Relaxed point defects in S3Cd2Li2 (R-3m)

Each is one defect in a periodic cell, named by the atoms that it adds and removes. Nearby atoms may have rearranged, and its site needn't be the most stable one. Unless it was free, the lattice is the bulk crystal's, which may come from another functional.

Li in place of one S atom (Cd14Li15S20, charge +3), relaxed in r2SCAN:
49
Lattice="7.8456 6.7945 0 -1.9614 10.1918 0 0 4.5297 9.5129" pbc="T T T"
S 1.895 10.171 0.012
S 5.889 10.2 -0.001
S 3.915 13.634 0.015
S 1.919 3.355 0.075
S -0.01 6.843 0.066
S 4.005 6.798 0.084
Cd 1.986 5.691 1.617
Cd 3.95 9.089 1.623
Cd 1.963 12.426 1.63
Cd 5.848 12.472 1.602
Cd 0.021 2.426 1.675
Cd 0.165 8.974 1.71
Cd 3.779 15.761 1.708
S 5.99 7.949 3.036
S 5.879 14.743 3.05
S 0.005 4.609 3.111
S -0.004 11.298 3.079
S 3.936 11.321 3.138
S 2.035 7.923 3.206
S 1.897 14.702 3.174
Li 0.023 6.839 3.93
Li 4.011 6.811 3.915
Li 5.889 10.22 3.901
Li -0.051 13.552 3.937
Li 3.876 13.582 3.904
Li 5.916 16.952 3.873
Li 1.978 10.202 3.976
Li -0.019 4.554 5.408
Li 6.014 7.991 5.565
Li -0.004 11.307 5.61
Li 3.925 11.302 5.626
Li 5.861 14.601 5.57
Li 1.823 14.773 5.618
Li 1.971 7.928 5.66
S 3.759 13.612 6.334
S 5.907 16.828 6.317
S 4.039 6.892 6.353
S 1.948 10.186 6.483
S 0.002 6.648 6.587
S 5.985 10.261 6.556
S -0.164 13.615 6.558
Li -0.018 4.5 7.759
Cd 2.334 5.907 7.926
Cd 5.485 12.686 7.92
Cd 3.919 15.849 7.946
Cd 5.898 18.77 7.919
Cd 0.036 9.012 7.988
Cd 3.955 9.139 7.974
Cd 1.872 12.449 7.973

Li in place of one S atom (Cd14Li15S20, charge -1), loosely relaxed in r2SCAN:
49
Lattice="7.8456 6.7945 0 -1.9614 10.1918 0 0 4.5297 9.5129" pbc="T T T"
S 0.001 6.666 0.023
S 6.032 9.837 0.012
Li 5.764 7.638 0.894
Cd 1.944 12.35 1.436
Cd 4.045 15.383 1.352
Cd 2.029 5.661 1.464
Cd 0.169 8.917 1.503
Cd 5.946 12.401 1.51
Cd 0.175 2.407 1.658
Cd 3.853 9.217 1.661
S 0.036 11.248 2.987
S 2.046 14.731 2.99
S 2.059 7.905 3.139
S 6.037 14.62 3.074
S 0.091 4.514 3.178
S 5.969 8.048 3.195
S 3.991 11.333 3.172
Li 0.141 13.528 3.846
Li 3.973 13.594 3.825
Li 5.858 16.874 3.83
Li 0.115 6.738 3.916
Li 4.071 6.806 3.859
Li 1.978 10.183 3.931
Li 5.949 10.258 4.019
Li 5.951 14.636 5.447
Li 1.971 14.765 5.462
Li 1.99 7.887 5.586
Li -0.093 11.287 5.642
Li 3.908 11.268 5.607
Li 0.125 4.393 5.698
Li 6.036 7.96 5.736
S 0.171 13.528 6.213
S 3.901 13.608 6.217
S 0.02 6.735 6.313
S 1.939 10.134 6.32
S 5.914 16.79 6.301
S 3.931 6.795 6.355
S 5.908 10.221 6.484
Cd 5.748 12.535 7.628
Cd 3.944 15.766 7.757
Cd -0.015 9.024 7.862
Cd 3.984 9.051 7.942
Cd 1.838 12.399 7.865
Cd 1.966 5.529 7.958
Cd 5.86 20.938 9.125
S 3.796 11.373 9.326
S 1.973 7.917 9.432
S 2.092 14.588 9.485
S 3.899 17.69 9.466

Li in place of one S atom (Cd14Li15S20, charge -3), loosely relaxed in r2SCAN:
49
Lattice="7.8456 6.7945 0 -1.9614 10.1918 0 0 4.5297 9.5129" pbc="T T T"
S 2.069 3.607 0.1
S 0.106 6.751 0.086
S 3.826 6.812 0.091
S 5.865 10.558 0.075
S 3.756 13.517 0.082
S 2.249 10.054 0.179
Cd -0.096 1.718 0.757
Cd -0.429 9.401 0.77
Cd 4.48 16.026 0.929
Cd 1.955 12.428 1.698
Cd 5.894 12.557 1.738
Cd 2.007 5.698 1.759
Cd 4.005 9.008 1.764
S -0.008 11.209 3.009
S 0.007 4.66 3.209
S 5.946 7.98 3.162
S 5.827 14.73 3.188
S 2.126 7.86 3.297
S 3.945 11.344 3.275
S 1.873 14.608 3.276
Li -0.156 13.458 3.82
Li 5.868 16.972 3.829
Li 4.08 6.678 3.925
Li 0.025 6.962 3.907
Li 1.929 10.116 3.88
Li 5.979 10.217 3.92
Li 3.879 13.643 3.948
Li 0.026 4.642 5.522
Li -0.035 11.246 5.527
Li 5.879 7.986 5.625
Li 5.84 14.667 5.606
Li 2.008 7.863 5.674
Li 3.93 11.315 5.666
Li 1.771 14.641 5.66
S 5.835 16.943 6.342
S -0.043 6.831 6.411
S 1.923 10.169 6.39
S -0.154 13.454 6.399
S 3.852 13.578 6.445
S 3.944 6.733 6.461
S 5.902 10.225 6.49
Cd 0.073 9.013 8.033
Cd 3.953 9.177 8.05
Cd 1.897 12.451 8.027
Cd 3.89 15.861 8.018
Li -0.018 4.54 8.066
Cd 5.89 18.923 8.097
Cd 5.661 12.721 8.222
Cd 0.239 15.994 8.293

Li in place of one S atom (Cd14Li15S20, charge +2, atomic moments summing to 0.4 μB), loosely relaxed in r2SCAN:
49
Lattice="7.8456 6.7945 0 -1.9614 10.1918 0 0 4.5297 9.5129" pbc="T T T"
S -0.04 6.73 0.031
S 1.968 10.035 0.034
S 3.922 6.646 0.057
Cd 1.937 5.648 1.61
Cd 0.084 8.984 1.623
Cd 3.974 8.989 1.603
Cd 1.971 12.398 1.572
Cd 5.876 12.425 1.577
Cd 3.892 15.783 1.575
Cd 0.033 2.341 1.885
S 5.89 14.749 3.039
S 5.941 7.894 3.129
S 0.041 11.29 3.132
S 3.96 11.29 3.094
S 1.934 14.679 3.095
S 0.001 4.582 3.193
S 2.01 7.903 3.167
Li 3.962 6.754 3.906
Li 2.003 10.153 3.933
Li 3.914 13.561 3.855
Li 5.921 16.942 3.93
Li -0.001 6.835 3.974
Li 5.879 10.181 3.963
Li -0.005 13.578 3.968
Li 3.898 11.295 5.545
Li 1.903 14.697 5.535
Li 1.975 7.881 5.646
Li 5.926 7.908 5.597
Li 0.022 11.295 5.602
Li 5.848 14.687 5.597
Li -0.028 4.538 5.689
S 3.82 13.584 6.325
S -0.034 6.781 6.439
S 3.985 6.773 6.373
S 1.98 10.173 6.428
S 5.891 16.952 6.394
S 5.87 10.16 6.452
S -0.059 13.561 6.453
Cd 5.5 12.359 7.841
Cd 0.016 9.148 7.889
Cd 0.338 15.745 7.88
Cd 3.987 15.801 7.95
Cd 3.911 8.988 7.971
Cd 1.9 12.396 7.959
Cd 5.85 19.205 7.979
Li -0.033 6.525 8.739
S 1.851 7.718 9.498
S 5.91 14.51 9.478
S 3.928 18.018 9.5

Li in place of one S atom (Cd14Li15S20, charge -2, atomic moments summing to 0.5 μB), loosely relaxed in r2SCAN:
49
Lattice="7.8456 6.7945 0 -1.9614 10.1918 0 0 4.5297 9.5129" pbc="T T T"
S 0.052 6.55 0.004
S 5.984 10.015 0.09
Li 5.734 7.726 0.836
Cd 0.092 8.911 1.378
Cd 1.948 12.342 1.434
Cd 4.087 15.443 1.411
Cd 2.031 5.614 1.479
Cd 5.92 12.411 1.451
Cd 0.167 2.428 1.665
Cd 3.809 9.206 1.66
S 0.032 11.286 3.046
S 2.051 14.734 3.035
S 2.018 7.925 3.096
S 5.989 14.532 3.119
S 0.121 4.502 3.215
S 5.963 8.029 3.161
S 3.943 11.332 3.151
Li 4.038 6.808 3.843
Li 5.877 16.832 3.791
Li 0.109 6.735 3.891
Li 1.939 10.18 3.924
Li 0.146 13.538 3.892
Li 3.954 13.56 3.876
Li 5.927 10.259 3.951
Li 5.937 14.586 5.475
Li 2.014 14.736 5.506
Li 2.015 7.895 5.553
Li 3.892 11.253 5.58
Li 0.099 4.368 5.718
Li 6.029 7.927 5.676
Li -0.106 11.291 5.657
S 0.059 6.756 6.273
S 3.94 6.778 6.324
S 1.933 10.122 6.316
S 5.844 10.164 6.343
S 0.17 13.533 6.265
S 3.94 13.545 6.285
S 5.898 16.766 6.268
Cd 5.89 12.422 7.676
Cd 3.996 15.775 7.806
Cd 2.008 5.545 7.917
Cd -0.014 8.984 7.854
Cd 4.025 9.063 7.935
Cd 1.857 12.385 7.892
Cd 5.89 21.212 9.298
S 1.983 7.877 9.448
S 3.778 11.351 9.374
S 2.151 14.625 9.426
S 3.867 17.815 9.437

Li in place of one S atom (Cd14Li15S20, charge -4, atomic moments summing to 0.6 μB), loosely relaxed in r2SCAN:
49
Lattice="7.8456 6.7945 0 -1.9614 10.1918 0 0 4.5297 9.5129" pbc="T T T"
S 2.029 3.573 0.109
S 0.078 6.732 0.082
S 3.75 6.777 0.09
S 5.857 10.532 0.11
S 3.689 13.484 0.114
S 2.23 10.042 0.178
Cd -0.06 1.703 0.76
Cd -0.414 9.43 0.793
Cd 4.535 16.042 0.822
Cd 4.011 9.001 1.749
Cd 1.916 12.42 1.721
Cd 5.886 12.561 1.733
Cd 1.974 5.687 1.751
S 0 4.659 3.214
S 5.94 7.962 3.165
S 0.064 11.261 3.16
S 5.828 14.704 3.208
S 2.125 7.885 3.286
S 3.949 11.348 3.272
S 1.874 14.642 3.277
Li 5.904 16.969 3.779
Li 4.075 6.695 3.92
Li 0.038 6.968 3.906
Li 1.961 10.126 3.931
Li 5.962 10.198 3.912
Li -0.136 13.5 3.869
Li 3.864 13.648 3.944
Li -0.011 4.644 5.513
Li 5.914 7.969 5.596
Li -0.016 11.271 5.573
Li 5.841 14.646 5.615
Li 1.792 14.67 5.646
Li 2.031 7.872 5.655
Li 3.931 11.328 5.659
S -0.001 6.849 6.383
S 3.977 6.755 6.435
S 1.944 10.163 6.415
S 5.87 10.198 6.396
S -0.134 13.501 6.395
S 3.839 13.581 6.45
S 5.85 16.931 6.352
Li -0.013 4.538 8.003
Cd 0.051 9.006 8.037
Cd 3.952 9.159 8.042
Cd 1.868 12.457 8.029
Cd 3.902 15.862 8.03
Cd 5.85 18.948 8.122
Cd 0.251 15.99 8.23
Cd 5.651 12.652 8.263

Cd in place of one S atom (Cd15Li14S20, charge +4), relaxed in r2SCAN:
49
Lattice="7.8456 6.7945 0 -1.9614 10.1918 0 0 4.5297 9.5129" pbc="T T T"
S 2.135 3.371 0.024
S 0.037 0.208 0.103
S 0.263 6.949 0.058
S 1.946 10.185 0.074
Cd 2.048 5.654 1.522
Cd 3.874 15.914 1.521
Cd 0.092 2.364 1.58
Cd 3.827 8.973 1.561
Cd -0.004 9.071 1.602
Cd 1.971 12.38 1.602
Cd 5.796 12.493 2.009
S 0.004 4.53 3.009
S 5.862 7.977 3.018
S 1.97 14.69 3.008
S 1.991 7.865 3.091
S 3.87 11.267 3.085
S 0.004 11.315 3.154
S 5.866 14.775 3.17
Li 5.846 17.046 3.454
Li 3.949 6.729 3.824
Li 5.87 10.183 3.819
Li -0.002 13.595 3.846
Li 0.048 6.819 3.851
Li 1.907 10.076 3.884
Li 3.834 13.595 3.876
Li -0.026 4.476 5.413
Li 5.659 8.031 5.412
Li 2.012 7.807 5.505
Li 3.814 11.281 5.53
Li 0.152 11.405 5.506
Li 5.865 14.445 5.532
Li 1.882 14.703 5.492
S 5.794 10.184 6.243
S -0.008 6.643 6.303
S 3.829 13.532 6.291
S 3.985 6.734 6.373
S 1.852 10.078 6.364
S -0.084 13.538 6.376
Cd 0.384 8.621 7.878
Cd 3.918 9.087 7.888
Cd 1.984 12.413 7.878
Cd 5.829 12.465 7.859
Cd 3.607 15.578 7.917
Cd 5.712 19.942 7.882
Cd 2.024 5.618 7.972
Cd 6.114 17.258 8.654
S 5.91 14.86 9.182
S 4.013 11.393 9.41
S 3.992 18.276 9.399

Cd in place of one S atom (Cd15Li14S20, charge -2), loosely relaxed in r2SCAN:
49
Lattice="7.8456 6.7945 0 -1.9614 10.1918 0 0 4.5297 9.5129" pbc="T T T"
S 3.797 13.444 0.013
S 0.059 6.652 0.079
S 2.106 10.051 0.097
Cd -0.051 2.288 1.44
Cd 3.864 15.884 1.404
Cd 1.936 12.366 1.499
Cd 5.848 12.519 1.543
Cd 1.993 5.646 1.581
Cd 0.176 8.92 1.579
Cd 4.047 9.04 1.592
S 0.025 4.476 3.135
S 0.1 11.225 3.058
S 3.958 11.378 3.141
S 5.979 14.738 3.108
S 2.019 14.77 3.069
S 1.998 7.85 3.208
S 5.809 8.043 3.28
Li 0.053 13.509 3.797
Li 3.963 13.649 3.838
Li 5.824 17.048 3.792
Li 2.037 10.128 3.907
Li -0.001 6.735 3.956
Li 3.968 6.784 3.97
Li 5.882 10.274 3.993
Li 0.004 11.242 5.493
Li 1.914 14.732 5.516
Li 5.885 14.782 5.53
Li 1.92 7.869 5.647
Li 3.85 11.387 5.579
Li 0.062 4.47 5.69
Li 5.83 8.006 5.689
S 0.075 13.474 6.208
S 1.928 10.14 6.345
S 3.885 13.665 6.274
S 5.861 17.042 6.348
S 3.862 6.746 6.415
S -0.094 6.779 6.378
S 5.788 10.29 6.428
Cd 0.036 9.003 7.946
Cd 1.838 12.475 7.9
Cd 5.706 12.597 7.911
Cd 3.891 15.873 7.91
Cd 3.949 9.149 7.991
Cd 2.021 5.634 8.089
Cd 5.937 19.221 8.053
S 3.773 11.464 9.402
S 5.832 14.865 9.422
Cd 0.002 4.536 9.505
S 2.084 8.076 9.489

Cd in place of one S atom (Cd15Li14S20, charge -4), relaxed in r2SCAN:
49
Lattice="7.8456 6.7945 0 -1.9614 10.1918 0 0 4.5297 9.5129" pbc="T T T"
S 2.099 3.499 0.009
S 2.161 10.116 0.044
S 5.861 10.362 0.034
Cd 5.883 16.983 0.004
Cd 0.031 2.265 1.493
Cd 1.951 5.661 1.549
Cd 4.036 9.021 1.547
Cd 0.001 9.069 1.484
Cd 1.926 12.361 1.517
Cd 5.85 12.55 1.536
Cd 3.925 15.864 1.494
S 1.972 7.934 3.124
S 3.939 11.359 3.146
S 2.023 14.773 3.124
S 0.047 4.515 3.181
S 0.152 11.359 3.244
S 5.893 14.613 3.243
S 5.792 7.98 3.26
Li 5.886 16.994 3.719
Li 0.031 6.793 3.914
Li 3.902 6.791 3.948
Li 2.017 10.165 3.926
Li 5.883 10.225 3.912
Li 0.06 13.596 3.88
Li 3.911 13.585 3.934
Li 1.971 7.929 5.573
Li 5.824 7.92 5.627
Li -0.001 11.291 5.596
Li 3.864 11.349 5.58
Li 1.982 14.726 5.559
Li 5.852 14.721 5.592
Li -0.003 4.52 5.787
S 0.092 13.536 6.248
S -0.01 6.902 6.264
S 5.73 10.157 6.264
S 5.836 16.999 6.326
S 3.861 6.743 6.383
S 1.942 10.155 6.361
S 3.91 13.581 6.383
Cd 1.96 5.651 8.012
Cd 0.032 8.964 7.973
Cd 3.955 9.152 7.99
Cd 5.88 12.445 8.023
Cd 1.847 12.493 7.961
Cd 3.933 15.853 7.959
Cd 5.852 19.248 8.018
S 0.021 11.152 9.476
S 3.723 11.399 9.465
S 3.784 18.015 9.502

Cd in place of one S atom (Cd15Li14S20, charge +3, atomic moments summing to 0.5 μB), loosely relaxed in r2SCAN:
49
Lattice="7.8456 6.7945 0 -1.9614 10.1918 0 0 4.5297 9.5129" pbc="T T T"
S 2.142 3.351 0.05
S 0.013 0.168 0.122
S 1.899 10.123 0.064
Cd 2.007 5.669 1.526
Cd 3.865 15.876 1.529
Cd 0.058 2.381 1.595
Cd -0.026 9.011 1.584
Cd 3.889 9.017 1.558
Cd 2.003 12.382 1.622
Cd 5.872 12.484 1.704
S 1.984 14.707 3.035
S 0.018 4.556 3.057
S 1.966 7.889 3.063
S 5.87 7.968 3.067
S 3.931 11.301 3.07
S 5.876 14.745 3.142
S 0.01 11.325 3.161
Li 5.864 17.021 3.435
Li 3.937 6.764 3.84
Li 0.011 6.812 3.87
Li 1.948 10.133 3.873
Li 5.896 10.21 3.851
Li 0.008 13.6 3.861
Li 3.903 13.584 3.863
Li -0.006 4.526 5.473
Li 1.975 7.858 5.505
Li 5.789 7.981 5.508
Li 3.865 11.302 5.544
Li 1.921 14.708 5.49
Li 0.055 11.355 5.568
Li 5.867 14.618 5.565
S 5.845 10.2 6.309
S 3.872 13.557 6.324
S -0.022 6.728 6.356
S 3.937 6.769 6.356
S 1.917 10.12 6.366
S -0.035 13.579 6.381
Cd 0.42 8.718 7.948
Cd 3.982 9.071 7.922
Cd 1.924 12.385 7.933
Cd 5.821 12.521 7.926
Cd 3.528 15.581 7.916
Cd 5.794 19.867 7.937
Cd 1.989 5.643 7.965
Cd 5.936 17.077 8.007
S 5.906 14.851 9.349
S 3.96 11.366 9.44
S 4.035 18.162 9.416
S -0.002 11.308 9.473

Cd in place of one S atom (Cd15Li14S20, charge -1, atomic moments summing to 0.5 μB), loosely relaxed in r2SCAN:
49
Lattice="7.8456 6.7945 0 -1.9614 10.1918 0 0 4.5297 9.5129" pbc="T T T"
S 2.017 3.521 0.009
S -0.015 6.74 0.032
S 2.128 10.087 0.087
Cd 5.809 5.714 1.428
Cd 1.972 12.404 1.506
Cd -0.03 2.354 1.568
Cd 1.971 5.673 1.563
Cd 0.199 8.943 1.596
Cd 4.034 9.04 1.591
Cd 5.854 12.509 1.558
S 0.049 11.261 3.034
S 3.956 11.374 3.146
S 5.972 14.741 3.095
S 2.017 14.762 3.062
S 0.023 4.523 3.156
S 2.006 7.861 3.198
S 5.838 8.049 3.254
Li 0.051 13.539 3.815
Li 3.96 13.648 3.846
Li 5.823 17.015 3.81
Li 2.024 10.148 3.898
Li 0.001 6.774 3.967
Li 3.974 6.787 3.963
Li 5.888 10.281 4.002
Li -0.003 11.236 5.489
Li 1.91 14.73 5.528
Li 5.884 14.744 5.522
Li 1.924 7.869 5.645
Li 3.86 11.37 5.593
Li 0.061 4.502 5.681
Li 5.832 7.977 5.676
S 0.046 13.467 6.237
S 1.929 10.142 6.346
S 3.879 13.657 6.293
S 5.861 16.994 6.335
S -0.088 6.777 6.395
S 3.867 6.754 6.43
S 5.835 10.256 6.457
Cd 0.031 9.008 7.929
Cd 1.851 12.477 7.896
Cd 5.687 12.573 7.89
Cd 3.914 15.845 7.926
Cd 5.916 19.165 7.92
Cd 3.913 9.114 7.983
Cd 2.032 5.608 8.062
S 3.757 11.43 9.395
Cd 0.006 4.532 9.494
S 5.902 14.775 9.452
S 3.868 17.996 9.473

Cd in place of one S atom (Cd15Li14S20, charge -3, atomic moments summing to 0.6 μB), relaxed in r2SCAN:
49
Lattice="7.8456 6.7945 0 -1.9614 10.1918 0 0 4.5297 9.5129" pbc="T T T"
S 0.04 6.638 0.02
Cd 7.841 6.792 0.003
S 3.79 13.473 0.005
S 2.139 10.09 0.07
Cd -0.004 2.298 1.465
Cd 0.073 9.006 1.502
Cd 1.932 12.368 1.516
Cd 5.849 12.528 1.54
Cd 3.873 15.871 1.452
Cd 1.973 5.655 1.565
Cd 4.034 9.033 1.57
S 2.017 14.768 3.111
S 0.035 4.499 3.166
S 1.972 7.902 3.156
S 0.121 11.304 3.163
S 3.95 11.366 3.153
S 5.929 14.679 3.177
S 5.803 7.999 3.258
Li 5.86 17.02 3.763
Li 0.012 6.768 3.938
Li 2.019 10.153 3.918
Li 0.052 13.56 3.856
Li 3.939 13.614 3.9
Li 3.922 6.791 3.955
Li 5.884 10.238 3.952
Li 1.944 7.9 5.607
Li -0.001 11.277 5.555
Li 3.863 11.362 5.589
Li 1.961 14.724 5.551
Li 5.871 14.747 5.569
Li 0.022 4.495 5.744
Li 5.832 7.955 5.651
S 0.08 13.515 6.248
S -0.047 6.836 6.33
S 5.762 10.211 6.344
S 5.848 17.015 6.342
S 3.867 6.747 6.395
S 1.933 10.149 6.354
S 3.911 13.613 6.351
Cd 1.849 12.481 7.939
Cd 3.91 15.86 7.943
Cd 0.033 8.986 7.968
Cd 3.951 9.146 7.992
Cd 5.809 12.508 8.006
Cd 5.886 19.216 8.044
Cd 2.013 5.646 8.054
S 3.745 11.425 9.44
S 2.093 8.043 9.506
S 5.842 14.876 9.49

Cd in place of one Li atom (Cd15Li13S21, charge +1), loosely relaxed in r2SCAN:
49
Lattice="7.8456 6.7945 0 -1.9614 10.1918 0 0 4.5297 9.5129" pbc="T T T"
S 1.989 3.389 0.011
S 5.886 16.993 0.074
Cd 0.008 2.323 1.502
Cd 0.04 9.017 1.506
Cd 3.865 9.094 1.497
Cd 5.892 12.385 1.487
Cd 2.041 12.492 1.506
Cd 3.876 15.83 1.486
Cd 1.971 5.667 1.553
S 0.014 4.529 3.091
S 1.969 7.944 3.095
S 5.829 7.991 3.095
S 3.94 11.339 3.083
S 0.109 11.382 3.118
S 5.908 14.632 3.106
S 1.991 14.742 3.091
Li 0.036 6.773 3.915
Li 3.908 6.794 3.905
Li 2.004 10.181 3.917
Li 5.887 10.233 3.913
Li 0.016 13.624 3.906
Li 3.906 13.576 3.911
Cd 5.897 16.988 3.969
Li -0.009 4.521 5.585
Li 1.949 7.916 5.589
Li 3.914 11.32 5.592
Li 1.947 14.721 5.586
Li 5.823 7.959 5.657
Li 0.056 11.354 5.659
Li 5.873 14.639 5.66
S -0.007 6.769 6.406
S 3.9 6.782 6.384
S 1.956 10.164 6.393
S 5.877 10.199 6.403
S -0.025 13.592 6.402
S 3.882 13.572 6.385
S 5.87 16.963 6.511
Cd 1.946 5.668 7.946
Cd 3.915 9.061 7.937
Cd 1.952 12.447 7.936
Cd 5.867 12.439 7.947
Cd 3.851 15.815 7.949
Cd 0.058 9.015 7.973
Cd 5.895 19.32 7.985
S -0.004 11.3 9.494
S 3.909 11.337 9.502
S 1.93 14.734 9.5
S 5.868 14.698 9.474
S 3.95 18.124 9.472

One S vacancy (Cd32Li32S47, charge +2), relaxed in r2SCAN:
111
Lattice="7.8456 -4.5297 -9.5129 0 9.0594 -9.5129 7.8456 4.5297 9.5129" pbc="T T T"
S 7.847 2.307 -15.985
S 5.924 5.636 -15.982
S 9.768 5.636 -15.98
Li 7.847 4.528 -15.107
Li 7.846 2.275 -13.426
Li 5.894 5.657 -13.427
Li 9.799 5.657 -13.427
S 7.846 4.534 -12.618
Cd 7.844 0.017 -11.056
Cd 5.885 3.4 -11.063
Cd 9.806 3.4 -11.062
Cd 3.936 6.785 -11.06
Cd 7.846 6.793 -11.064
Cd 11.756 6.785 -11.061
S 5.931 -1.214 -9.511
S 9.754 -1.217 -9.512
S 3.922 2.264 -9.513
S 7.846 2.251 -9.496
S 5.871 5.669 -9.499
S 9.824 5.67 -9.498
S 3.823 9.057 -9.512
Cd 7.845 4.525 -7.954
Cd 5.878 1.153 -7.946
Cd 9.811 1.153 -7.945
Cd 3.941 4.507 -7.947
Cd 11.748 4.507 -7.946
Cd 5.907 7.914 -7.948
Cd 9.783 7.915 -7.948
Cd 7.845 -2.085 -7.837
Cd 2.118 7.832 -7.843
Cd 13.574 7.834 -7.844
S 3.924 -0.014 -6.405
S 11.764 -0.013 -6.407
S 1.953 3.397 -6.407
S 5.887 3.393 -6.401
S 9.801 3.394 -6.401
S 13.734 3.398 -6.409
S 3.962 6.763 -6.353
S 7.845 6.781 -6.406
S 11.729 6.763 -6.354
S 5.874 10.185 -6.41
S 9.816 10.185 -6.409
S 7.844 0.046 -6.348
Li 5.876 -1.129 -5.586
Li 9.812 -1.13 -5.587
Li 3.925 2.266 -5.623
Li 7.845 2.297 -5.581
Li 11.764 2.266 -5.625
Li 5.91 5.644 -5.585
Li 9.781 5.646 -5.586
Li 1.959 5.652 -5.589
Li 13.733 5.653 -5.59
Li 3.926 9.062 -5.59
Li 7.845 9.051 -5.629
Li 11.765 9.062 -5.592
Li 3.925 -0.007 -3.921
Li 7.845 0.005 -3.884
Li 11.763 -0.006 -3.924
Li 1.957 3.403 -3.922
Li 5.909 3.41 -3.927
Li 9.78 3.412 -3.928
Li 13.731 3.404 -3.924
Li 3.926 6.79 -3.888
Li 7.845 6.759 -3.932
Li 11.765 6.79 -3.889
Li 5.878 10.186 -3.926
Li 9.814 10.185 -3.927
S 3.961 2.293 -3.159
S 11.727 2.293 -3.16
S 7.846 9.01 -3.165
S 5.874 -1.129 -3.104
S 9.815 -1.129 -3.103
S 7.845 2.276 -3.106
S 1.955 5.657 -3.103
S 5.889 5.662 -3.112
S 9.803 5.663 -3.112
S 13.737 5.659 -3.106
S 3.926 9.069 -3.106
S 11.766 9.07 -3.107
Cd 2.116 1.222 -1.669
Cd 13.572 1.224 -1.67
Cd 7.845 11.141 -1.676
Cd 5.906 1.141 -1.564
Cd 9.783 1.142 -1.565
Cd 3.942 4.55 -1.567
Cd 7.844 4.532 -1.559
Cd 11.749 4.549 -1.566
Cd 5.879 7.903 -1.568
Cd 9.812 7.903 -1.567
S 7.845 -0.001 0
S 11.867 -0.001 -0.002
S 5.866 3.388 -0.015
S 9.819 3.388 -0.015
S 3.922 6.794 0
S 7.845 6.806 -0.017
S 5.937 10.275 -0.001
S 9.758 10.27 -0.002
Cd 3.934 2.271 1.548
Cd 11.754 2.271 1.548
Cd 5.885 5.656 1.549
Cd 7.846 9.039 1.544
Cd 7.844 2.263 1.551
Cd 9.805 5.657 1.55
S 7.843 4.521 3.105
Li 5.89 3.399 3.914
Li 9.796 3.399 3.914
Li 7.844 6.78 3.914
Li 7.843 4.527 5.595
S 5.921 3.42 6.467
S 9.766 3.42 6.469
S 7.843 6.749 6.473

One interstitial Li atom (Cd32Li33S48, charge +1), relaxed in r2SCAN:
113
Lattice="7.8456 -4.5297 -9.5129 0 9.0594 -9.5129 7.8456 4.5297 9.5129" pbc="T T T"
S 7.854 2.264 -15.926
S 5.892 5.663 -15.926
S 9.857 5.687 -15.84
Li 7.846 4.529 -15.121
Li 7.841 2.257 -13.435
Li 9.687 5.593 -13.37
Li 5.875 5.664 -13.435
S 7.807 4.512 -12.616
Cd 7.827 0.015 -11.07
Cd 5.87 3.393 -11.071
Cd 9.787 3.391 -11.058
Cd 3.924 6.776 -11.069
Cd 7.827 6.784 -11.058
Cd 11.77 6.8 -11.005
S 5.881 -1.122 -9.514
S 9.793 -1.124 -9.485
S 3.923 2.265 -9.513
S 7.836 2.266 -9.514
S 1.966 5.652 -9.512
S 5.88 5.654 -9.512
S 9.795 5.656 -9.541
S 3.922 9.042 -9.486
Cd 7.826 -2.255 -7.968
Cd 5.869 1.138 -7.955
Cd 9.785 1.139 -7.969
Cd 3.922 4.509 -7.955
Cd 7.827 4.515 -7.958
Cd 11.768 4.525 -7.961
Cd 1.964 7.9 -7.968
Cd 5.881 7.901 -7.967
Cd 9.806 7.924 -7.961
Cd 13.732 7.925 -7.961
S 3.921 -0.003 -6.387
S 7.804 0.019 -6.41
S 1.963 3.389 -6.386
S 5.88 3.389 -6.386
S 9.805 3.381 -6.413
S 13.73 3.381 -6.414
S 3.922 6.741 -6.408
S 7.836 6.792 -6.414
S 11.769 6.789 -6.427
S 9.799 10.19 -6.414
S 11.767 -0.067 -6.326
S 5.833 10.215 -6.328
Li 9.684 -1.061 -5.653
Li 3.921 8.915 -5.653
Li 5.873 -1.133 -5.591
Li 3.922 2.263 -5.584
Li 7.839 2.275 -5.591
Li 11.768 2.265 -5.609
Li 1.955 5.651 -5.591
Li 5.889 5.651 -5.591
Li 9.807 5.661 -5.613
Li 13.731 5.661 -5.614
Li 7.846 9.057 -5.609
Li 11.769 9.06 -5.613
Li 3.923 -0.001 -3.9
Li 7.845 0.002 -3.904
Li 11.77 0.143 -3.858
Li 1.961 3.398 -3.9
Li 5.885 3.398 -3.9
Li 9.803 3.408 -3.922
Li 13.736 3.408 -3.923
Li 3.924 6.793 -3.904
Li 7.852 6.785 -3.922
Li 11.77 6.795 -3.93
Li 6.006 10.12 -3.859
Li 9.819 10.191 -3.923
S 9.858 -1.156 -3.185
S 3.924 9.124 -3.186
S 5.893 -1.131 -3.1
S 3.923 2.27 -3.086
S 7.855 2.267 -3.1
S 11.77 2.318 -3.105
S 1.961 5.678 -3.1
S 5.886 5.677 -3.099
S 9.812 5.67 -3.128
S 13.729 5.67 -3.128
S 7.887 9.04 -3.104
S 11.771 9.062 -3.126
Cd 1.96 1.134 -1.553
Cd 5.886 1.135 -1.552
Cd 3.924 4.534 -1.552
Cd 7.865 4.544 -1.556
Cd 11.769 4.55 -1.559
Cd 9.822 7.921 -1.559
Cd 9.811 1.158 -1.546
Cd 13.728 1.159 -1.546
Cd 5.907 7.92 -1.545
Cd 7.865 11.314 -1.546
S 0 0 -0.001
S 7.846 0 0
S 11.77 0.016 -0.028
S 5.897 3.404 0.029
S 9.811 3.405 -0.001
S 3.923 6.794 0
S 7.856 6.793 0
S 5.898 10.184 -0.029
Cd 3.921 2.259 1.49
Cd 7.865 2.275 1.544
Cd 5.905 5.667 1.545
Cd 11.768 2.283 1.555
Cd 9.822 5.667 1.558
Cd 7.865 9.044 1.556
S 7.886 4.547 3.103
Li 9.817 3.395 3.922
Li 6.007 3.467 3.856
Li 7.851 6.802 3.922
Li 3.924 2.268 4.749
Li 7.847 4.53 5.608
S 5.835 3.372 6.326
S 9.8 3.396 6.413
S 7.838 6.795 6.413
